Relaxed point defects in SeMg3S2 (P-3m1)

Each is one defect in a periodic cell, named by the atoms that it adds and removes. Nearby atoms may have rearranged, and its site needn't be the most stable one. Unless it was free, the lattice is the bulk crystal's, which may come from another functional.

S in place of one Mg atom (Mg26S19Se9, charge -3, atomic moments summing to 0.6 μB), loosely relaxed in r2SCAN+rVV10:
54
Lattice="-11.1977 0 0 -5.5988 -9.6975 0 -5.5988 3.2325 9.1463" pbc="T T T"
Se -11.189 -6.504 0.011
Se -9.294 -3.224 0.011
Mg -14.893 -4.294 1.54
Mg -13.061 -1.116 1.544
Mg -13.102 -7.581 1.595
Mg -9.207 -7.59 1.595
Mg -7.363 -4.4 1.595
Mg -11.168 -4.329 1.59
Mg -5.57 -1.098 1.61
Mg -9.32 -1.031 1.597
S -17.258 -7.262 2.748
S -14.884 -2.181 3.036
S -13.038 -5.401 3.067
S -9.324 -5.394 3.061
S -5.447 -4.809 3.11
S -11.176 -2.178 3.068
S -7.464 -2.149 3.055
S -2.286 0.663 3.115
S -5.605 1.069 3.054
S -9.037 0.901 3.167
Mg -15.202 -6.547 4.224
Mg -11.263 0.271 4.228
Mg -11.213 -6.5 4.536
Mg -7.462 -6.476 4.512
Mg -13.074 -3.231 4.546
Mg -9.311 -3.206 4.537
Mg -7.403 -0.039 4.615
Mg -16.776 -3.088 4.67
Mg -15.045 -0.096 4.666
S -9.313 -7.536 6.046
S -14.908 -4.317 6.05
S -11.173 -4.328 6.019
S -7.465 -4.336 6.044
S -13.047 -1.099 6.048
S -13.019 -7.544 6.071
S -16.804 -1.076 6.126
S -9.311 -1.12 6.073
S -11.166 2.135 6.068
Mg -16.757 -5.4 7.487
Mg -14.881 -2.185 7.541
Mg -13.035 1.043 7.486
Mg -9.318 1.067 7.455
Mg -13.039 -5.379 7.553
Mg -9.367 -5.369 7.602
Mg -11.195 -2.186 7.553
Mg -7.536 -2.221 7.588
Mg -5.58 1.168 7.589
Se -13.127 -3.2 9.038
Se -20.508 -3.218 9.142
Se -18.641 -0.015 9.123
Se -11.178 0.027 9.071
Se -16.799 3.205 9.142
Se -13.033 3.21 9.087
Se -9.347 3.198 9.071

Se in place of one Mg atom (Mg26S18Se10, charge +2), loosely relaxed in r2SCAN+rVV10:
54
Lattice="-11.1977 0 0 -5.5988 -9.6975 0 -5.5988 3.2325 9.1463" pbc="T T T"
Se -13.091 -9.686 0.03
Se -5.6 -3.253 0.02
Se -3.72 0.006 0.021
Se -16.8 -9.631 0.109
Se -14.986 -6.494 0.106
Se -7.414 -6.497 0.099
Se -5.606 -7.552 1.467
Mg -11.196 -4.314 1.628
Mg -5.605 -1.078 1.608
Mg -13.007 -7.556 1.661
Mg -9.386 -7.561 1.655
Mg -14.914 -4.255 1.655
Mg -7.479 -4.259 1.653
Mg -13.103 -1.123 1.652
Mg -9.297 -1.125 1.658
S -16.791 -5.386 3.092
S -13.059 -5.385 3.107
S -9.329 -5.391 3.104
S -14.931 -2.154 3.108
S -11.2 -2.166 3.107
S -7.469 -2.16 3.111
S -13.069 1.064 3.096
S -9.335 1.076 3.095
S -5.597 1.076 3.112
Mg -18.667 -6.466 4.595
Mg -14.924 -6.464 4.593
Mg -11.194 -6.448 4.594
Mg -16.794 -3.226 4.577
Mg -13.05 -3.243 4.6
Mg -9.349 -3.249 4.595
Mg -14.943 -0.013 4.582
Mg -11.198 -0.012 4.594
Mg -7.451 -0.012 4.581
S -5.598 -1.083 6.004
S -16.796 -7.546 6.061
S -14.935 -4.299 6.087
S -11.199 -4.315 6.142
S -7.462 -4.299 6.084
S -13.08 -1.082 6.084
S -9.313 -1.087 6.081
S -7.449 2.138 6.079
S -3.743 2.139 6.081
Mg -15.02 -2.106 7.448
Mg -7.375 -2.111 7.445
Mg -5.595 0.97 7.443
Mg -13.116 -5.422 7.492
Mg -9.279 -5.423 7.486
Mg -11.199 -2.099 7.49
Mg -16.801 -5.418 7.566
Mg -13.044 1.092 7.565
Mg -9.349 1.086 7.562
Se -16.797 -3.224 9.129
Se -18.646 -0.015 9.118
Se -14.941 -0.011 9.128

Se in place of one Mg atom (Mg26S18Se10, charge -2), loosely relaxed in r2SCAN+rVV10:
54
Lattice="-11.1977 0 0 -5.5988 -9.6975 0 -5.5988 3.2325 9.1463" pbc="T T T"
Se -9.294 -3.236 0.015
Mg -14.764 -4.292 1.408
Mg -13.028 -1.131 1.518
Mg -13.13 -7.583 1.598
Mg -9.235 -7.579 1.567
Mg -7.357 -4.48 1.604
Mg -11.144 -4.352 1.589
Mg -5.595 -1.111 1.592
Mg -9.345 -1.035 1.594
Se -17.444 -6.888 2.811
S -13.008 -5.399 3.047
S -16.403 -4.813 3.014
S -13.239 0.734 3.047
S -9.362 -5.401 3.07
S -11.183 -2.209 3.059
S -7.463 -2.178 3.057
S -14.897 -2.128 3.06
S -5.587 1.06 3.052
S -9.159 0.945 3.165
Mg -15.034 -6.506 4.415
Mg -11.229 -6.49 4.521
Mg -9.33 -3.234 4.523
Mg -11.192 0.028 4.467
Mg -13.077 -3.253 4.551
Mg -5.604 -3.11 4.644
Mg -3.773 -0.052 4.573
Mg -7.437 -0.03 4.567
Mg -7.63 -6.461 4.772
S -13.056 -7.533 6.043
S -14.923 -4.346 6.037
S -11.174 -4.34 6.016
S -7.447 -4.319 6.035
S -13.043 -1.091 6.029
S -9.335 -1.121 6.053
S -5.598 -1.066 6.078
S -11.19 2.119 6.08
S -3.765 2.116 6.075
Mg -16.756 -5.409 7.519
Mg -13.049 -5.391 7.547
Mg -14.946 -2.163 7.505
Mg -13.036 1.019 7.534
Mg -9.334 1.065 7.469
Mg -9.387 -5.365 7.616
Mg -11.214 -2.208 7.555
Mg -7.516 -2.214 7.562
Mg -5.578 1.155 7.585
Se -13.19 -3.201 8.957
Se -16.812 -3.275 9.141
Se -9.313 -3.224 9.109
Se -18.603 -0.006 9.077
Se -11.174 0.002 9.084
Se -13.052 3.209 9.096
Se -9.346 3.185 9.097
Se -5.605 3.223 9.127

Se in place of one Mg atom (Mg26S18Se10, charge -4), relaxed in r2SCAN+rVV10:
54
Lattice="-11.1977 0 0 -5.5988 -9.6975 0 -5.5988 3.2325 9.1463" pbc="T T T"
Se -5.602 -3.233 0.015
Se -11.211 0.002 0.049
Mg -12.915 -7.453 1.434
Mg -11.203 -4.488 1.433
Mg -9.457 -7.473 1.457
Mg -14.895 -4.333 1.612
Mg -7.499 -4.333 1.613
Mg -5.598 -1.041 1.613
Mg -9.557 -0.95 2.017
Mg -16.783 -7.847 2.07
Mg -12.797 -0.942 2.071
S -14.413 -8.297 2.934
S -11.219 -2.768 2.933
S -7.955 -8.338 2.956
S -16.799 -5.378 3.079
S -13.085 -5.378 3.111
S -9.308 -5.384 3.106
S -14.939 -2.162 3.078
S -7.464 -2.159 3.086
S -5.593 1.05 3.108
Se -11.136 -0.041 3.789
Mg -11.198 -6.468 4.532
Mg -18.669 -6.513 4.565
Mg -14.92 -6.512 4.563
Mg -16.798 -3.234 4.595
Mg -13.019 -3.222 4.562
Mg -9.397 -3.198 4.555
Mg -14.893 0.024 4.565
Mg -7.53 0.034 4.555
S -14.918 -4.32 6.048
S -7.474 -4.318 6.049
S -5.598 -1.071 6.047
S -13.021 -7.526 6.115
S -9.367 -7.525 6.113
S -16.793 -7.43 6.11
S -11.193 -4.36 6.113
S -13.164 -1.143 6.111
S -9.22 -1.144 6.13
Mg -16.794 -5.487 7.529
Mg -14.847 -2.113 7.529
Mg -11.194 -2.113 7.468
Mg -7.537 -2.117 7.537
Mg -13.022 1.05 7.464
Mg -9.368 1.049 7.468
Mg -13.063 -5.391 7.604
Mg -9.337 -5.39 7.605
Mg -5.602 1.077 7.605
Se -16.782 -3.245 8.975
Se -13.026 -3.227 9.14
Se -9.367 -3.228 9.134
Se -14.907 0.026 9.141
Se -7.49 0.021 9.133
Se -13.08 3.195 9.144
Se -9.321 3.194 9.142

Se in place of one Mg atom (Mg26S18Se10, charge +1, atomic moments summing to 0.7 μB), relaxed in r2SCAN+rVV10:
54
Lattice="-11.1977 0 0 -5.5988 -9.6975 0 -5.5988 3.2325 9.1463" pbc="T T T"
Se -13.091 -9.685 0.021
Se -11.19 -6.462 0
Se -5.604 -3.239 0.018
Se -3.728 -0.004 0.014
Se -14.996 -6.46 0.136
Se -7.389 -6.502 0.111
Se -5.589 -7.516 1.431
Mg -11.196 -4.317 1.625
Mg -13.07 -1.112 1.613
Mg -9.337 -1.112 1.616
Mg -5.607 -1.076 1.613
Mg -13.02 -7.556 1.664
Mg -9.366 -7.571 1.659
Mg -7.447 -4.262 1.693
Mg -14.947 -4.247 1.7
S -13.056 -5.384 3.119
S -9.326 -5.397 3.114
S -11.2 -2.178 3.099
S -14.916 -2.12 3.108
S -7.489 -2.12 3.106
S -13.075 1.048 3.084
S -9.328 1.069 3.084
S -5.6 1.073 3.103
S -16.792 -5.202 3.232
Mg -18.632 -6.458 4.566
Mg -11.195 -6.461 4.598
Mg -14.954 -6.449 4.574
Mg -13.054 -3.241 4.598
Mg -9.342 -3.245 4.591
Mg -5.6 -3.177 4.614
Mg -14.914 0.009 4.565
Mg -11.199 0.003 4.562
Mg -7.478 0.008 4.565
S -5.597 -1.064 6.017
S -7.485 2.133 6.04
S -3.712 2.132 6.045
S -16.801 -7.544 6.068
S -14.901 -4.284 6.131
S -11.192 -4.314 6.135
S -7.497 -4.286 6.131
S -13.065 -1.089 6.08
S -9.332 -1.085 6.072
Mg -13.076 -5.459 7.517
Mg -9.327 -5.457 7.517
Mg -15.006 -2.112 7.456
Mg -11.198 -2.097 7.494
Mg -7.386 -2.12 7.452
Mg -5.598 0.988 7.478
Mg -16.801 -5.406 7.558
Mg -13.059 1.085 7.561
Mg -9.337 1.077 7.556
Se -18.679 -0.078 9.125
Se -14.906 -0.076 9.139
Se -16.807 3.047 9.067

Se in place of one Mg atom (Mg26S18Se10, charge -1, atomic moments summing to 0.7 μB), loosely relaxed in r2SCAN+rVV10:
54
Lattice="-11.1977 0 0 -5.5988 -9.6975 0 -5.5988 3.2325 9.1463" pbc="T T T"
Mg -14.787 -4.298 1.441
Mg -13.019 -1.186 1.474
Mg -13.137 -7.571 1.596
Mg -9.336 -7.614 1.584
Mg -11.147 -4.345 1.581
Mg -7.423 -4.272 1.583
Mg -5.587 -1.092 1.59
Mg -9.354 -1.005 1.597
Se -6.31 -7.055 2.661
S -16.468 -4.962 3.005
S -13.261 0.637 3.026
S -12.993 -5.388 3.056
S -9.331 -5.393 3.064
S -14.918 -2.167 3.064
S -11.172 -2.22 3.059
S -7.467 -2.153 3.062
S -5.604 1.066 3.06
S -9.202 0.998 3.169
Mg -14.875 -6.469 4.507
Mg -11.205 -6.472 4.535
Mg -9.336 -3.233 4.54
Mg -11.182 -0.041 4.494
Mg -13.06 -3.242 4.554
Mg -5.588 -3.137 4.618
Mg -3.803 -0.073 4.605
Mg -7.456 -0.009 4.576
Mg -7.623 -6.415 4.714
S -16.801 -7.543 5.975
S -13.046 -7.528 6.048
S -11.177 -4.329 6.043
S -7.44 -4.31 6.027
S -9.339 -1.105 6.046
S -3.743 2.123 6.046
S -14.891 -4.312 6.076
S -13.048 -1.116 6.076
S -5.61 -1.076 6.082
Mg -16.767 -5.404 7.509
Mg -7.507 -2.214 7.55
Mg -13.038 1.05 7.511
Mg -9.338 1.076 7.452
Mg -13.022 -5.385 7.576
Mg -9.374 -5.367 7.611
Mg -14.941 -2.153 7.552
Mg -11.182 -2.203 7.572
Mg -5.577 1.147 7.563
Se -18.647 -6.48 9.095
Se -16.798 -3.263 9.14
Se -13.125 -3.202 9.139
Se -9.297 -3.226 9.103
Se -14.909 0.009 9.141
Se -11.171 0.022 9.072
Se -7.418 -0.024 9.062
Se -9.343 3.188 9.076
Se -5.596 3.208 9.113

Se in place of one Mg atom (Mg26S18Se10, charge -3, atomic moments summing to 0.6 μB), loosely relaxed in r2SCAN+rVV10:
54
Lattice="-11.1977 0 0 -5.5988 -9.6975 0 -5.5988 3.2325 9.1463" pbc="T T T"
Se -7.44 -6.453 0.008
Se -3.771 -6.458 0.016
Se -9.333 -3.219 0.017
Se -5.625 -3.218 0.017
Se -1.893 -3.209 0.017
Se -7.478 -0.007 0.016
Se -3.731 -0.033 0.01
Mg -12.945 -7.446 1.499
Mg -11.222 -4.469 1.492
Mg -9.382 -7.516 1.574
Mg -14.924 -4.316 1.632
Mg -7.482 -4.336 1.638
Mg -9.328 -1.077 1.623
Mg -5.587 -1.053 1.639
Mg -16.749 -7.738 1.866
Mg -12.866 -1.025 1.874
S -7.754 -8.45 3.007
S -14.521 -8.165 3.035
S -11.393 -2.758 3.039
S -13.123 -5.361 3.14
S -9.333 -5.395 3.107
S -5.628 -5.348 3.101
S -7.464 -2.159 3.101
S -3.78 -2.151 3.1
S -5.597 1.077 3.109
Se -10.735 -0.287 3.535
Mg -18.671 -6.503 4.571
Mg -14.947 -6.414 4.629
Mg -11.234 -6.445 4.561
Mg -13.123 -3.251 4.633
Mg -5.639 -3.211 4.592
Mg -9.436 -3.129 4.551
Mg -14.9 0.023 4.57
Mg -7.607 0.035 4.552
S -16.794 -7.459 6.093
S -13.043 -7.52 6.124
S -9.358 -7.53 6.103
S -14.946 -4.305 6.084
S -11.209 -4.344 6.126
S -7.494 -4.323 6.058
S -13.14 -1.127 6.096
S -5.602 -1.051 6.058
S -9.182 -1.164 6.21
Mg -13.018 1.048 7.445
Mg -16.802 -5.466 7.516
Mg -14.87 -2.115 7.518
Mg -11.188 -2.11 7.485
Mg -9.366 1.043 7.486
Mg -13.06 -5.393 7.6
Mg -9.354 -5.364 7.566
Mg -7.478 -2.149 7.582
Mg -5.633 1.08 7.565
Se -11.216 -6.46 9.139
Se -16.761 -3.258 9.057

Mg in place of one S atom (Mg28S17Se9, charge +2), loosely relaxed in r2SCAN+rVV10:
54
Lattice="-11.1977 0 0 -5.5988 -9.6975 0 -5.5988 3.2325 9.1463" pbc="T T T"
Se -11.207 -6.364 0.129
Se -12.966 -3.291 0.126
Se -9.431 -3.281 0.132
Mg -16.795 -7.545 1.565
Mg -13.087 -7.526 1.61
Mg -9.316 -7.529 1.607
Mg -14.93 -4.337 1.6
Mg -7.468 -4.332 1.604
Mg -13.038 -1.069 1.603
Mg -9.361 -1.068 1.61
Mg -5.598 -1.081 1.557
Mg -11.197 -4.315 1.792
S -3.74 -2.152 3.013
S -7.457 -2.147 3.007
S -5.603 1.061 3.006
S -16.796 -5.392 3.058
S -13.073 -5.391 3.122
S -9.325 -5.393 3.125
S -11.201 -2.15 3.124
S -13.063 1.077 3.058
S -9.331 1.076 3.05
Mg -14.913 -6.454 4.529
Mg -11.198 -6.491 4.55
Mg -7.485 -6.455 4.522
Mg -9.311 -3.221 4.549
Mg -5.599 -3.2 4.506
Mg -11.2 -0.023 4.529
Mg -7.439 -0.017 4.506
Mg -3.762 -0.018 4.508
Mg -13.083 -3.222 4.55
S -14.948 -4.29 6.025
S -11.196 -4.311 6.029
S -7.44 -4.292 6.018
S -13.093 -1.073 6.028
S -9.304 -1.065 6.021
S -7.46 2.122 6.018
S -3.739 2.121 6.02
S -5.6 -1.079 6.066
Mg -11.204 2.149 7.056
Mg -13.033 -5.372 7.486
Mg -9.355 -5.377 7.48
Mg -14.935 -2.156 7.54
Mg -11.198 -2.19 7.489
Mg -7.465 -2.157 7.53
Mg -5.599 1.075 7.528
Mg -16.795 -4.887 7.609
Mg -13.507 0.819 7.613
Mg -8.892 0.824 7.61
Se -18.593 -6.513 8.904
Se -14.988 -6.506 8.927
Se -11.196 0.067 8.932
Se -11.194 -6.474 9.116
Se -13.073 -3.233 9.131
Se -9.323 -3.237 9.116

Mg in place of one S atom (Mg28S17Se9, charge +4), loosely relaxed in r2SCAN+rVV10:
54
Lattice="-11.1977 0 0 -5.5988 -9.6975 0 -5.5988 3.2325 9.1463" pbc="T T T"
Se -11.202 -6.363 0.111
Se -12.97 -3.289 0.103
Se -9.419 -3.28 0.106
Mg -16.801 -7.542 1.553
Mg -13.079 -7.499 1.599
Mg -9.32 -7.501 1.6
Mg -14.894 -4.349 1.6
Mg -7.502 -4.344 1.603
Mg -13.017 -1.091 1.597
Mg -9.379 -1.089 1.6
Mg -11.193 -4.313 1.696
Mg -5.593 -1.074 1.786
S -11.201 -8.61 3.025
S -7.471 -2.159 3.013
S -3.722 -2.168 3.017
S -16.798 -5.418 3.097
S -13.021 -5.368 3.051
S -9.374 -5.368 3.057
S -11.198 -2.205 3.05
S -13.036 1.091 3.104
S -9.368 1.095 3.105
Mg -14.756 -6.365 4.385
Mg -7.639 -6.368 4.383
Mg -11.201 -0.206 4.386
Mg -11.199 -6.482 4.53
Mg -13.075 -3.235 4.529
Mg -9.321 -3.232 4.524
Mg -5.598 -3.202 4.507
Mg -7.44 -0.017 4.511
Mg -3.761 -0.021 4.509
S -13.099 -7.548 6.002
S -9.299 -7.549 5.997
S -14.941 -4.338 6.002
S -11.197 -4.319 5.988
S -7.451 -4.337 5.992
S -13.054 -1.074 5.992
S -9.342 -1.063 5.987
S -5.601 -1.081 6.06
Mg -12.995 -5.347 7.468
Mg -9.403 -5.349 7.457
Mg -16.798 -4.77 7.528
Mg -14.929 -2.158 7.537
Mg -11.201 -2.245 7.458
Mg -7.469 -2.161 7.534
Mg -13.576 0.759 7.526
Mg -8.815 0.76 7.532
Mg -5.596 1.077 7.535
Mg -11.194 2.173 7.985
Se -11.194 0.002 8.939
Se -18.675 -6.452 8.959
Se -14.924 -6.46 8.987
Se -11.197 -6.472 9.109
Se -13.073 -3.224 9.117
Se -9.329 -3.228 9.109

Mg in place of one S atom (Mg28S17Se9, charge -2, atomic moments summing to 0.6 μB), relaxed in r2SCAN+rVV10:
54
Lattice="-11.1977 0 0 -5.5988 -9.6975 0 -5.5988 3.2325 9.1463" pbc="T T T"
Se -5.608 -9.684 0.001
Se -11.189 -6.454 0.001
Se -7.457 -6.473 0.002
Se -3.75 -6.468 0
Se -13.04 -3.249 0.026
Se -9.342 -3.25 0.005
Se -5.586 -3.243 0.012
Se -3.717 -0.01 0.013
Se -13.121 -9.666 0.084
Mg -13.07 -7.557 1.6
Mg -9.313 -7.584 1.592
Mg -14.976 -4.309 1.604
Mg -11.198 -4.315 1.616
Mg -7.422 -4.31 1.592
Mg -9.322 -1.067 1.599
Mg -5.608 -1.075 1.565
Mg -13.09 -1.043 1.606
Mg -16.79 -7.548 1.666
S -9.258 1.034 2.992
S -13.06 -5.385 3.083
S -9.353 -5.378 3.066
S -5.617 -5.358 3.052
S -14.938 -2.154 3.078
S -11.201 -2.163 3.085
S -7.451 -2.159 3.08
S -5.591 1.064 3.081
S -1.905 1.077 3.052
Mg -14.867 -6.522 4.545
Mg -11.112 -0.033 4.54
Mg -11.206 -6.475 4.58
Mg -7.547 -6.419 4.586
Mg -16.8 -3.266 4.578
Mg -13.089 -3.218 4.601
Mg -9.329 -3.224 4.58
Mg -14.905 0.017 4.58
Mg -7.473 0.004 4.567
S -9.438 -7.523 6.041
S -7.54 -4.232 6.039
Mg -16.801 -7.548 6.069
S -14.904 -4.267 6.052
S -11.206 -4.307 6.06
S -9.254 -1.16 6.073
S -13.093 -1.123 6.057
S -5.589 -1.085 6.054
S -7.359 2.127 6.071
Mg -13.092 -5.408 7.524
Mg -9.317 -5.399 7.534
Mg -14.904 -2.172 7.509
Mg -7.466 -2.169 7.533
Mg -11.197 -2.123 7.526
Mg -9.237 1.021 7.52
Mg -5.59 1.083 7.532
Mg -16.88 -5.353 7.575
Mg -13.141 1.127 7.58

Mg in place of one S atom (Mg28S17Se9, charge -4), loosely relaxed in r2SCAN+rVV10:
54
Lattice="-11.1977 0 0 -5.5988 -9.6975 0 -5.5988 3.2325 9.1463" pbc="T T T"
Se -7.462 -0.001 0.007
Se -16.799 -9.659 0.051
Se -14.963 -6.483 0.051
Se -11.218 -6.484 0.058
Se -7.451 -6.472 0.051
Se -9.321 -3.201 0.051
Mg -11.207 -4.305 1.533
Mg -5.612 -1.07 1.547
Mg -13.093 -7.62 1.597
Mg -9.362 -7.598 1.574
Mg -7.43 -4.252 1.571
Mg -3.803 -4.273 1.577
Mg -9.278 -1.012 1.594
Mg -1.934 -1.031 1.578
Mg -16.817 -7.526 1.819
S -5.646 -5.232 2.966
S -9.269 1.041 3.037
S -2.017 1.048 2.97
S -9.373 -5.362 3.104
S -13.022 -5.343 3.079
S -11.215 -2.221 3.079
S -14.945 -2.143 3.091
S -7.46 -2.124 3.098
S -5.621 1.056 3.099
Mg -11.168 -6.491 4.598
Mg -16.816 -3.262 4.579
Mg -9.29 -3.253 4.599
Mg -13.093 -3.219 4.599
Mg -14.91 0.036 4.582
Mg -7.529 0.04 4.604
Mg -7.67 -6.344 4.701
Mg -14.588 -6.232 4.772
Mg -11.218 -0.444 4.783
Mg -16.664 -7.641 5.114
S -11.197 -4.31 6.095
S -7.501 -4.205 6.122
S -9.225 -1.241 6.125
S -5.606 -1.072 6.056
S -7.28 2.148 6.121
S -3.847 2.139 6.119
S -14.896 -4.146 6.152
S -13.194 -1.193 6.159
Mg -16.783 -5.865 7.077
Mg -12.663 1.286 7.099
Mg -9.613 1.239 7.24
Mg -20.487 -5.413 7.595
Mg -13.073 -5.395 7.613
Mg -18.64 -2.17 7.614
Mg -14.976 -2.133 7.649
Mg -11.197 -2.145 7.62
Mg -16.776 1.071 7.609
Se -14.938 -6.459 9.138
Se -11.202 0.005 9.137
Se -7.515 0.03 9.143

Mg in place of one S atom (Mg28S17Se9, charge +3, atomic moments summing to 0.3 μB), loosely relaxed in r2SCAN+rVV10:
54
Lattice="-11.1977 0 0 -5.5988 -9.6975 0 -5.5988 3.2325 9.1463" pbc="T T T"
Se -11.204 -6.367 0.119
Se -12.964 -3.293 0.118
Se -9.425 -3.281 0.121
Mg -16.799 -7.544 1.566
Mg -13.085 -7.514 1.607
Mg -9.318 -7.52 1.604
Mg -14.915 -4.337 1.6
Mg -7.481 -4.334 1.605
Mg -13.033 -1.08 1.6
Mg -9.369 -1.077 1.608
Mg -5.598 -1.081 1.623
Mg -11.195 -4.315 1.743
S -11.202 -8.631 3.003
S -3.736 -2.154 3.012
S -7.461 -2.148 3.006
S -16.796 -5.41 3.09
S -13.047 -5.38 3.086
S -9.353 -5.379 3.087
S -11.199 -2.176 3.088
S -13.047 1.085 3.091
S -9.353 1.088 3.086
Mg -11.2 -6.486 4.537
Mg -14.817 -6.398 4.462
Mg -7.582 -6.4 4.457
Mg -13.081 -3.225 4.538
Mg -9.316 -3.224 4.536
Mg -5.599 -3.194 4.504
Mg -11.201 -0.134 4.463
Mg -7.434 -0.019 4.505
Mg -3.768 -0.022 4.506
S -13.071 -7.559 6.007
S -9.333 -7.559 6.004
S -14.943 -4.307 6.015
S -11.198 -4.311 6.012
S -7.452 -4.305 6.003
S -13.075 -1.071 6.016
S -9.323 -1.065 6.008
S -5.602 -1.079 6.066
Mg -13.016 -5.358 7.482
Mg -9.379 -5.362 7.474
Mg -14.932 -2.157 7.543
Mg -11.201 -2.213 7.483
Mg -7.466 -2.162 7.536
Mg -5.596 1.077 7.534
Mg -11.183 2.14 7.522
Mg -16.803 -4.832 7.561
Mg -13.556 0.8 7.563
Mg -8.829 0.787 7.564
Se -18.616 -6.497 8.912
Se -14.963 -6.496 8.945
Se -11.191 0.039 8.951
Se -13.074 -3.228 9.131
Se -9.325 -3.232 9.119
Se -5.598 3.223 9.118

Mg in place of one S atom (Mg28S17Se9, charge +1, atomic moments summing to 0.3 μB), loosely relaxed in r2SCAN+rVV10:
54
Lattice="-11.1977 0 0 -5.5988 -9.6975 0 -5.5988 3.2325 9.1463" pbc="T T T"
Se -11.205 -6.384 0.096
Se -12.984 -3.281 0.097
Se -9.408 -3.27 0.096
Mg -5.611 -1.073 1.538
Mg -13.098 -7.553 1.601
Mg -9.312 -7.55 1.589
Mg -16.802 -7.54 1.589
Mg -14.945 -4.316 1.598
Mg -7.45 -4.324 1.589
Mg -13.067 -1.066 1.599
Mg -9.34 -1.046 1.601
Mg -11.194 -4.316 1.757
S -7.445 -2.164 3.021
S -3.746 -2.15 3.02
S -5.583 1.061 3.019
S -16.798 -5.394 3.075
S -13.076 -5.395 3.112
S -9.318 -5.397 3.114
S -11.198 -2.145 3.111
S -13.061 1.078 3.076
S -9.326 1.072 3.064
Mg -11.187 -6.476 4.543
Mg -9.317 -3.241 4.545
Mg -5.606 -3.22 4.528
Mg -11.139 -0.021 4.544
Mg -7.421 -0.025 4.506
Mg -3.752 -0.004 4.529
Mg -18.672 -6.467 4.618
Mg -14.888 -6.514 4.551
Mg -13.094 -3.218 4.558
S -12.973 -7.571 6.009
S -9.386 -7.544 6.037
S -14.971 -4.314 6.038
S -11.22 -4.298 6.039
S -7.487 -4.272 6.04
S -9.262 -1.142 6.008
S -13.083 -1.045 6.036
S -5.585 -1.089 6.062
Mg -11.107 2.088 6.808
Mg -13.057 -5.385 7.49
Mg -9.369 -5.369 7.513
Mg -14.929 -2.158 7.533
Mg -11.198 -2.164 7.489
Mg -7.462 -2.168 7.535
Mg -8.893 0.826 7.515
Mg -5.589 1.077 7.533
Mg -16.889 -5 7.618
Mg -13.456 0.964 7.613
Se -15.009 -6.508 8.928
Se -11.2 0.086 8.925
Se -18.686 -6.453 9.087
Se -11.226 -6.467 9.133
Se -13.077 -3.226 9.129
Se -9.346 -3.209 9.132

Mg in place of one S atom (Mg28S17Se9, charge -1, atomic moments summing to 0.3 μB), relaxed in r2SCAN+rVV10:
54
Lattice="-11.1977 0 0 -5.5988 -9.6975 0 -5.5988 3.2325 9.1463" pbc="T T T"
Se -5.612 -9.695 0
Se -11.198 -6.444 0.022
Se -13.036 -3.248 0.026
Se -9.355 -3.247 0.023
Se -5.595 -3.241 0.012
Se -3.734 -0.011 -0.001
Se -7.505 0.016 0.053
Mg -13.072 -7.557 1.602
Mg -9.31 -7.582 1.593
Mg -16.799 -7.54 1.625
Mg -14.967 -4.3 1.604
Mg -11.198 -4.314 1.621
Mg -7.426 -4.314 1.593
Mg -9.328 -1.067 1.602
Mg -5.602 -1.081 1.587
Mg -13.094 -1.048 1.605
S -9.288 1.054 3.032
S -13.049 -5.387 3.071
S -9.351 -5.378 3.069
S -5.602 -5.365 3.05
S -14.93 -2.152 3.088
S -11.193 -2.173 3.071
S -7.458 -2.16 3.084
S -5.589 1.069 3.083
S -1.883 1.075 3.063
Mg -14.837 -6.481 4.477
Mg -7.562 -6.398 4.525
Mg -11.126 -0.089 4.48
Mg -11.199 -6.48 4.59
Mg -16.795 -3.266 4.575
Mg -13.088 -3.222 4.6
Mg -9.324 -3.229 4.589
Mg -14.901 0.015 4.582
Mg -7.455 -0.006 4.563
S -14.92 -4.292 6.049
Mg -16.801 -7.545 6.074
S -9.392 -7.531 6.058
S -11.208 -4.308 6.052
S -7.508 -4.263 6.056
S -13.077 -1.102 6.056
S -9.284 -1.128 6.055
S -5.589 -1.086 6.052
S -7.403 2.137 6.052
Mg -13.092 -5.407 7.524
Mg -9.338 -5.388 7.54
Mg -14.91 -2.169 7.509
Mg -7.47 -2.163 7.523
Mg -11.2 -2.128 7.528
Mg -5.596 1.086 7.519
Mg -16.867 -5.292 7.639
Mg -9.218 0.998 7.584
Mg -13.172 1.081 7.647
Se -13.06 -3.242 9.137
Se -9.339 -3.229 9.144

Mg in place of one S atom (Mg28S17Se9, charge -3, atomic moments summing to 0.3 μB), loosely relaxed in r2SCAN+rVV10:
54
Lattice="-11.1977 0 0 -5.5988 -9.6975 0 -5.5988 3.2325 9.1463" pbc="T T T"
Se -5.604 -9.685 0.011
Se -7.447 -6.471 -0.001
Se -3.752 -6.467 0.009
Se -5.586 -3.257 0.025
Se -9.325 -3.229 0.007
Se -3.688 0.012 0.043
Se -7.515 0.026 0.073
Mg -5.592 -1.078 1.545
Mg -13.081 -7.569 1.604
Mg -9.304 -7.588 1.594
Mg -14.991 -4.303 1.606
Mg -11.201 -4.314 1.615
Mg -7.404 -4.31 1.592
Mg -9.314 -1.053 1.605
Mg -13.101 -1.044 1.605
Mg -16.804 -7.543 1.706
S -5.612 -5.336 3.034
S -9.268 1.042 3.012
S -1.931 1.043 3.02
S -13.072 -5.398 3.081
S -9.335 -5.396 3.096
S -14.946 -2.154 3.081
S -7.447 -2.155 3.07
S -11.196 -2.147 3.09
S -5.595 1.06 3.071
Mg -18.698 -6.478 4.626
Mg -14.886 -6.534 4.596
Mg -11.187 -6.478 4.584
Mg -16.806 -3.283 4.578
Mg -13.082 -3.218 4.59
Mg -9.309 -3.233 4.59
Mg -14.904 0.023 4.578
Mg -11.136 0.006 4.558
Mg -7.483 0.01 4.569
S -12.938 -7.541 6.034
S -14.882 -4.254 6.048
S -9.271 -1.171 6.043
Mg -16.808 -7.546 6.055
S -11.198 -4.305 6.065
S -7.517 -4.217 6.074
S -13.109 -1.136 6.065
S -5.595 -1.09 6.051
S -3.865 2.14 6.082
Mg -13.092 -5.418 7.525
Mg -9.302 -5.409 7.531
Mg -14.908 -2.173 7.518
Mg -7.486 -2.162 7.521
Mg -11.186 -2.105 7.525
Mg -13.117 1.149 7.527
Mg -9.301 1.091 7.471
Mg -5.611 1.086 7.529
Mg -16.854 -5.408 7.552
Se -16.796 -3.246 9.139
Se -7.468 0.002 9.136
